Relaxed surfaces of LuY2In3O9 (P63cm)

Miller indices refer to the conventional cell with roughly a = 6.2 Å, c = 12.2 Å. A slab's termination, or an adsorbate's site, needn't be the most stable one. Unless it was free, the lattice is the bulk crystal's, which may come from another functional.

A (11-20) slab (18 In, 6 Lu, 54 O and 12 Y atoms), relaxed in r2SCAN:
90
Lattice="10.8465 0 0 0 12.2293 0 0 0 24.0644" pbc="T T F"
O 0 1.944 7.744
O 3.527 10.282 7.907
O 7.32 10.282 7.907
In 3.634 0.062 8.046
In 7.212 0.062 8.046
O 3.767 2.081 7.979
O 7.079 2.081 7.979
O 0 10.159 8.023
In 0 12.162 8.025
O 5.423 5.498 8.846
O 1.813 6.711 8.815
O 9.034 6.711 8.815
Y 1.777 2.745 8.991
Y 9.07 2.745 8.991
Lu 5.423 3.252 8.995
Y 1.846 9.047 8.964
Y 9.001 9.047 8.964
O 1.808 0.32 9.089
O 9.039 0.32 9.089
Lu 5.423 9.63 9.07
O 5.423 11.936 9.131
O 0 4.037 9.646
In 3.621 6.137 9.681
In 7.225 6.137 9.681
In 0 6.173 9.697
O 3.862 8.291 9.808
O 6.984 8.291 9.808
O 3.395 4.011 9.996
O 7.451 4.011 9.996
O 0 8.318 10.161
O 5.423 2.139 10.846
O 1.958 10.16 10.938
O 8.889 10.16 10.938
O 1.608 2.106 11.119
O 9.238 2.106 11.119
In 1.798 0.001 11.186
In 5.423 0.049 11.214
In 9.048 0.001 11.186
O 5.423 10.195 11.211
O 0 5.681 11.858
O 3.6 6.5 11.862
O 7.247 6.5 11.862
Y 3.601 2.878 12.045
Y 7.245 2.878 12.045
Lu 0 3.335 12.037
Y 3.601 8.993 12.019
Y 7.245 8.993 12.019
Lu 0 9.45 12.028
O 3.6 0.386 12.203
O 7.247 0.386 12.203
O 0 11.796 12.206
O 5.423 4.081 12.853
In 1.798 6.116 12.879
In 9.048 6.116 12.879
In 5.423 6.164 12.85
O 1.608 8.221 12.945
O 9.238 8.221 12.945
O 1.958 4.045 13.127
O 8.889 4.045 13.127
O 5.423 8.254 13.218
O 0 2.203 13.903
O 3.395 10.126 14.069
O 7.451 10.126 14.069
O 3.862 2.176 14.256
O 6.984 2.176 14.256
In 3.621 0.022 14.384
In 7.225 0.022 14.384
In 0 0.058 14.367
O 0 10.151 14.418
O 5.423 5.821 14.933
Lu 5.423 3.515 14.995
O 1.808 6.435 14.975
O 9.039 6.435 14.975
Y 1.846 2.932 15.101
Y 9.001 2.932 15.101
Y 1.777 8.86 15.073
Y 9.07 8.86 15.073
Lu 5.423 9.367 15.07
O 1.813 0.596 15.25
O 9.034 0.596 15.25
O 5.423 11.613 15.219
O 0 4.044 16.041
In 0 6.047 16.039
In 3.634 6.177 16.018
In 7.212 6.177 16.018
O 3.767 8.196 16.086
O 7.079 8.196 16.086
O 3.527 4.167 16.158
O 7.32 4.167 16.158
O 0 8.059 16.321

A (11-20) slab with OH added as an adsorbate (1 H, 18 In, 6 Lu, 55 O and 12 Y atoms, net moment 1 μB), relaxed in r2SCAN with the first 51 atoms held:
92
Lattice="10.8465 0 0 0 12.2293 0 0 0 24.0644" pbc="T T F"
O 0 1.944 6.494
O 3.767 2.081 6.729
O 7.079 2.081 6.729
O 3.527 10.282 6.657
O 7.32 10.282 6.657
In 3.634 0.062 6.796
In 7.212 0.062 6.796
O 0 10.159 6.773
In 0 12.162 6.775
O 5.423 5.498 7.596
O 1.813 6.711 7.565
O 9.034 6.711 7.565
Y 1.777 2.745 7.741
Y 9.07 2.745 7.741
Lu 5.423 3.252 7.745
Y 1.846 9.047 7.714
Y 9.001 9.047 7.714
O 1.808 0.32 7.839
O 9.039 0.32 7.839
Lu 5.423 9.63 7.82
O 5.423 11.936 7.881
O 0 4.037 8.396
In 3.621 6.137 8.431
In 7.225 6.137 8.431
In 0 6.173 8.447
O 3.862 8.291 8.558
O 6.984 8.291 8.558
O 3.395 4.011 8.746
O 7.451 4.011 8.746
O 0 8.318 8.911
O 5.423 2.139 9.596
O 1.958 10.16 9.688
O 8.889 10.16 9.688
In 1.798 0.001 9.936
In 9.048 0.001 9.936
O 1.608 2.106 9.869
O 9.238 2.106 9.869
In 5.423 0.049 9.964
O 5.423 10.195 9.961
O 0 5.681 10.608
O 3.6 6.5 10.612
O 7.247 6.5 10.612
Y 3.601 2.878 10.795
Y 7.245 2.878 10.795
Lu 0 3.335 10.787
Y 3.601 8.993 10.769
Y 7.245 8.993 10.769
Lu 0 9.45 10.778
O 3.6 0.386 10.953
O 7.247 0.386 10.953
O 0 11.796 10.956
O 5.424 4.06 11.578
In 5.423 6.165 11.591
In 1.812 6.111 11.68
In 9.034 6.111 11.681
O 1.601 8.209 11.701
O 9.246 8.208 11.702
O 1.945 4.034 11.876
O 8.901 4.034 11.876
O 5.424 8.271 11.949
O 0.001 2.193 12.649
O 3.372 10.157 12.777
O 7.474 10.158 12.776
O 3.865 2.171 12.996
O 6.984 2.171 12.996
In 3.617 0.015 13.126
In 7.23 0.014 13.125
In 0.002 0.051 13.115
O 0.001 10.163 13.158
O 5.425 5.805 13.619
Lu 5.424 3.528 13.736
O 1.879 6.405 13.795
O 8.965 6.405 13.796
Y 1.798 8.835 13.837
Y 9.049 8.836 13.837
Lu 5.424 9.366 13.812
Y 1.857 2.96 13.867
Y 8.993 2.958 13.866
O 1.817 0.613 13.991
O 9.032 0.612 13.989
O 5.424 11.631 13.961
O 0 4.04 14.785
In -0.001 6.052 14.759
O 3.77 8.257 14.769
O 7.079 8.259 14.772
O 3.548 4.122 14.859
O 7.299 4.121 14.867
In 3.786 6.198 14.931
In 7.061 6.199 14.932
O 0 8.064 15.044
O 5.423 6.138 16.404
H 5.422 5.29 16.862

A (11-20) slab with OH added as an adsorbate (1 H, 18 In, 6 Lu, 55 O and 12 Y atoms, net moment 1 μB), relaxed in r2SCAN with the first 51 atoms held:
92
Lattice="10.8465 0 0 0 12.2293 0 0 0 24.0644" pbc="T T F"
O 0 1.944 6.494
O 3.767 2.081 6.729
O 7.079 2.081 6.729
O 3.527 10.282 6.657
O 7.32 10.282 6.657
In 3.634 0.062 6.796
In 7.212 0.062 6.796
O 0 10.159 6.773
In 0 12.162 6.775
O 5.423 5.498 7.596
O 1.813 6.711 7.565
O 9.034 6.711 7.565
Y 1.777 2.745 7.741
Y 9.07 2.745 7.741
Lu 5.423 3.252 7.745
Y 1.846 9.047 7.714
Y 9.001 9.047 7.714
O 1.808 0.32 7.839
O 9.039 0.32 7.839
Lu 5.423 9.63 7.82
O 5.423 11.936 7.881
O 0 4.037 8.396
In 3.621 6.137 8.431
In 7.225 6.137 8.431
In 0 6.173 8.447
O 3.862 8.291 8.558
O 6.984 8.291 8.558
O 3.395 4.011 8.746
O 7.451 4.011 8.746
O 0 8.318 8.911
O 5.423 2.139 9.596
O 1.958 10.16 9.688
O 8.889 10.16 9.688
In 1.798 0.001 9.936
In 9.048 0.001 9.936
O 1.608 2.106 9.869
O 9.238 2.106 9.869
In 5.423 0.049 9.964
O 5.423 10.195 9.961
O 0 5.681 10.608
O 3.6 6.5 10.612
O 7.247 6.5 10.612
Y 3.601 2.878 10.795
Y 7.245 2.878 10.795
Lu 0 3.335 10.787
Y 3.601 8.993 10.769
Y 7.245 8.993 10.769
Lu 0 9.45 10.778
O 3.6 0.386 10.953
O 7.247 0.386 10.953
O 0 11.796 10.956
O 5.423 4.057 11.581
In 5.423 6.16 11.592
In 1.812 6.112 11.68
In 9.035 6.112 11.68
O 1.602 8.21 11.701
O 9.245 8.21 11.701
O 1.946 4.036 11.874
O 8.9 4.036 11.874
O 5.423 8.267 11.953
O 0 2.192 12.646
O 3.377 10.154 12.777
O 7.47 10.154 12.777
O 3.864 2.17 12.996
O 6.983 2.17 12.996
In 3.616 0.015 13.126
In 7.23 0.015 13.126
In 0 0.052 13.114
O 0 10.163 13.159
O 5.423 5.798 13.621
Lu 5.423 3.523 13.742
O 1.882 6.417 13.795
O 8.965 6.417 13.795
Y 1.797 8.84 13.838
Y 9.05 8.84 13.838
Lu 5.423 9.372 13.807
Y 1.853 2.958 13.863
Y 8.994 2.958 13.863
O 1.817 0.609 13.99
O 9.03 0.609 13.99
O 5.423 11.631 13.96
O 0 4.045 14.778
O 3.541 4.13 14.842
O 7.305 4.13 14.842
In 0 6.057 14.759
O 3.768 8.274 14.793
O 7.078 8.274 14.793
In 3.784 6.198 14.926
In 7.063 6.198 14.925
O 0 8.068 15.048
O 5.423 6.225 16.394
H 5.423 7.096 16.808

A (11-20) slab with OH added as an adsorbate (1 H, 18 In, 6 Lu, 55 O and 12 Y atoms, net moment 1 μB), relaxed in r2SCAN with the first 51 atoms held:
92
Lattice="10.8465 0 0 0 12.2293 0 0 0 24.0644" pbc="T T F"
O 0 1.944 6.494
O 3.767 2.081 6.729
O 7.079 2.081 6.729
O 3.527 10.282 6.657
O 7.32 10.282 6.657
In 3.634 0.062 6.796
In 7.212 0.062 6.796
O 0 10.159 6.773
In 0 12.162 6.775
O 5.423 5.498 7.596
O 1.813 6.711 7.565
O 9.034 6.711 7.565
Y 1.777 2.745 7.741
Y 9.07 2.745 7.741
Lu 5.423 3.252 7.745
Y 1.846 9.047 7.714
Y 9.001 9.047 7.714
O 1.808 0.32 7.839
O 9.039 0.32 7.839
Lu 5.423 9.63 7.82
O 5.423 11.936 7.881
O 0 4.037 8.396
In 3.621 6.137 8.431
In 7.225 6.137 8.431
In 0 6.173 8.447
O 3.862 8.291 8.558
O 6.984 8.291 8.558
O 3.395 4.011 8.746
O 7.451 4.011 8.746
O 0 8.318 8.911
O 5.423 2.139 9.596
O 1.958 10.16 9.688
O 8.889 10.16 9.688
In 1.798 0.001 9.936
In 9.048 0.001 9.936
O 1.608 2.106 9.869
O 9.238 2.106 9.869
In 5.423 0.049 9.964
O 5.423 10.195 9.961
O 0 5.681 10.608
O 3.6 6.5 10.612
O 7.247 6.5 10.612
Y 3.601 2.878 10.795
Y 7.245 2.878 10.795
Lu 0 3.335 10.787
Y 3.601 8.993 10.769
Y 7.245 8.993 10.769
Lu 0 9.45 10.778
O 3.6 0.386 10.953
O 7.247 0.386 10.953
O 0 11.796 10.956
O 5.412 4.071 11.611
In 9.049 6.115 11.625
In 1.788 6.167 11.643
In 5.421 6.162 11.598
O 9.234 8.215 11.688
O 1.606 8.258 11.731
O 8.904 4.035 11.883
O 1.959 4.076 11.873
O 5.443 8.243 11.969
O 0.039 2.195 12.675
O 3.465 10.136 12.721
O 7.456 10.141 12.815
O 3.818 2.158 13.045
O 6.98 2.189 13.001
In 7.212 0.034 13.132
In 10.754 0.047 13.086
O 10.797 10.173 13.142
In 3.62 12.217 13.173
O 5.43 5.806 13.679
O 1.813 6.416 13.745
O 9.04 6.43 13.723
Lu 5.417 3.509 13.751
Y 9.068 8.859 13.814
Lu 5.425 9.384 13.81
Y 8.989 2.959 13.867
Y 1.85 3.061 13.851
Y 1.807 9.012 13.907
O 1.729 0.616 13.973
O 9.005 0.632 14.023
O 5.438 11.634 13.992
O 10.835 4.079 14.796
In 0.005 6.093 14.792
In 3.646 6.203 14.756
In 7.21 6.182 14.764
O 3.798 8.208 14.82
O 7.082 8.199 14.831
O 3.535 4.19 14.924
O 7.314 4.168 14.913
O 0 8.1 15.071
O 2.397 10.991 15.071
H 2.03 11.44 15.839

A (11-20) slab with OH added as an adsorbate (1 H, 18 In, 6 Lu, 55 O and 12 Y atoms, net moment 1 μB), relaxed in HSE06+D4 with the first 51 atoms held:
92
Lattice="10.8465 0 0 0 12.2293 0 0 0 24.0644" pbc="T T F"
O 0 1.944 6.494
O 3.767 2.081 6.729
O 7.079 2.081 6.729
O 3.527 10.282 6.657
O 7.32 10.282 6.657
In 3.634 0.062 6.796
In 7.212 0.062 6.796
O 0 10.159 6.773
In 0 12.162 6.775
O 5.423 5.498 7.596
O 1.813 6.711 7.565
O 9.034 6.711 7.565
Y 1.777 2.745 7.741
Y 9.07 2.745 7.741
Lu 5.423 3.252 7.745
Y 1.846 9.047 7.714
Y 9.001 9.047 7.714
O 1.808 0.32 7.839
O 9.039 0.32 7.839
Lu 5.423 9.63 7.82
O 5.423 11.936 7.881
O 0 4.037 8.396
In 3.621 6.137 8.431
In 7.225 6.137 8.431
In 0 6.173 8.447
O 3.862 8.291 8.558
O 6.984 8.291 8.558
O 3.395 4.011 8.746
O 7.451 4.011 8.746
O 0 8.318 8.911
O 5.423 2.139 9.596
O 1.958 10.16 9.688
O 8.889 10.16 9.688
In 1.798 0.001 9.936
In 9.048 0.001 9.936
O 1.608 2.106 9.869
O 9.238 2.106 9.869
In 5.423 0.049 9.964
O 5.423 10.195 9.961
O 0 5.681 10.608
O 3.6 6.5 10.612
O 7.247 6.5 10.612
Y 3.601 2.878 10.795
Y 7.245 2.878 10.795
Lu 0 3.335 10.787
Y 3.601 8.993 10.769
Y 7.245 8.993 10.769
Lu 0 9.45 10.778
O 3.6 0.386 10.953
O 7.247 0.386 10.953
O 0 11.796 10.956
O 5.407 4.067 11.558
In 1.812 6.108 11.647
In 5.426 6.165 11.573
In 9.027 6.11 11.659
O 1.615 8.202 11.684
O 9.239 8.193 11.711
O 1.955 4.04 11.861
O 8.901 4.04 11.879
O 5.429 8.255 11.947
O 0.015 2.177 12.629
O 7.474 10.172 12.73
O 3.375 10.149 12.769
O 3.852 2.169 12.952
O 7.026 2.234 13.026
In 0.035 0.023 13.1
In 3.602 0.017 13.097
In 7.24 0.036 13.097
O 0.016 10.145 13.152
O 5.517 5.761 13.613
Lu 5.351 3.494 13.675
Y 9.109 2.86 13.77
Y 1.87 2.958 13.825
O 1.859 6.4 13.753
O 8.881 6.381 13.794
Y 1.799 8.811 13.796
Y 9.057 8.888 13.797
Lu 5.414 9.425 13.769
O 9.058 0.578 13.945
O 5.426 11.674 13.903
O 1.822 0.613 13.974
O 10.833 4.037 14.73
In 10.82 6.039 14.686
O 3.778 8.223 14.733
O 3.524 4.153 14.803
O 7.098 8.406 14.811
In 3.785 6.178 14.861
In 7.036 6.379 14.907
O 7.357 4.2 15.002
O 10.821 8.033 14.981
O 5.459 6.217 16.356
H 5.41 7.035 16.858

A (11-20) slab (18 In, 6 Lu, 54 O and 12 Y atoms), relaxed in HSE06+D4 with the first 51 atoms held:
90
Lattice="10.8465 0 0 0 12.2293 0 0 0 24.0644" pbc="T T F"
O 0 1.944 6.494
O 3.767 2.081 6.729
O 7.079 2.081 6.729
O 3.527 10.282 6.657
O 7.32 10.282 6.657
In 3.634 0.062 6.796
In 7.212 0.062 6.796
O 0 10.159 6.773
In 0 12.162 6.775
O 5.423 5.498 7.596
O 1.813 6.711 7.565
O 9.034 6.711 7.565
Y 1.777 2.745 7.741
Y 9.07 2.745 7.741
Lu 5.423 3.252 7.745
Y 1.846 9.047 7.714
Y 9.001 9.047 7.714
O 1.808 0.32 7.839
O 9.039 0.32 7.839
Lu 5.423 9.63 7.82
O 5.423 11.936 7.881
O 0 4.037 8.396
In 3.621 6.137 8.431
In 7.225 6.137 8.431
In 0 6.173 8.447
O 3.862 8.291 8.558
O 6.984 8.291 8.558
O 3.395 4.011 8.746
O 7.451 4.011 8.746
O 0 8.318 8.911
O 5.423 2.139 9.596
O 1.958 10.16 9.688
O 8.889 10.16 9.688
In 1.798 0.001 9.936
In 9.048 0.001 9.936
O 1.608 2.106 9.869
O 9.238 2.106 9.869
In 5.423 0.049 9.964
O 5.423 10.195 9.961
O 0 5.681 10.608
O 3.6 6.5 10.612
O 7.247 6.5 10.612
Y 3.601 2.878 10.795
Y 7.245 2.878 10.795
Lu 0 3.335 10.787
Y 3.601 8.993 10.769
Y 7.245 8.993 10.769
Lu 0 9.45 10.778
O 3.6 0.386 10.953
O 7.247 0.386 10.953
O 0 11.796 10.956
O 5.423 4.081 11.579
In 1.8 6.114 11.6
In 9.047 6.114 11.6
In 5.423 6.161 11.572
O 1.617 8.216 11.675
O 9.229 8.216 11.675
O 1.965 4.047 11.858
O 8.882 4.047 11.858
O 5.423 8.25 11.944
O 0 2.207 12.644
O 3.389 10.122 12.796
O 7.458 10.122 12.796
O 3.855 2.18 12.983
O 6.991 2.18 12.983
In 3.617 0.02 13.105
In 7.229 0.02 13.105
In 0 0.052 13.097
O 0 10.143 13.142
O 5.423 5.823 13.644
Lu 5.423 3.514 13.72
O 1.806 6.427 13.679
O 9.04 6.427 13.679
Y 1.844 2.932 13.814
Y 9.002 2.932 13.814
Y 1.773 8.853 13.786
Y 9.073 8.853 13.786
Lu 5.423 9.364 13.789
O 1.813 0.591 13.95
O 9.034 0.591 13.95
O 5.423 11.621 13.912
O 0 4.048 14.745
In 0 6.041 14.723
In 3.629 6.173 14.704
In 7.218 6.173 14.704
O 3.755 8.181 14.794
O 7.092 8.181 14.794
O 3.518 4.177 14.869
O 7.328 4.177 14.869
O 0 8.042 15.014
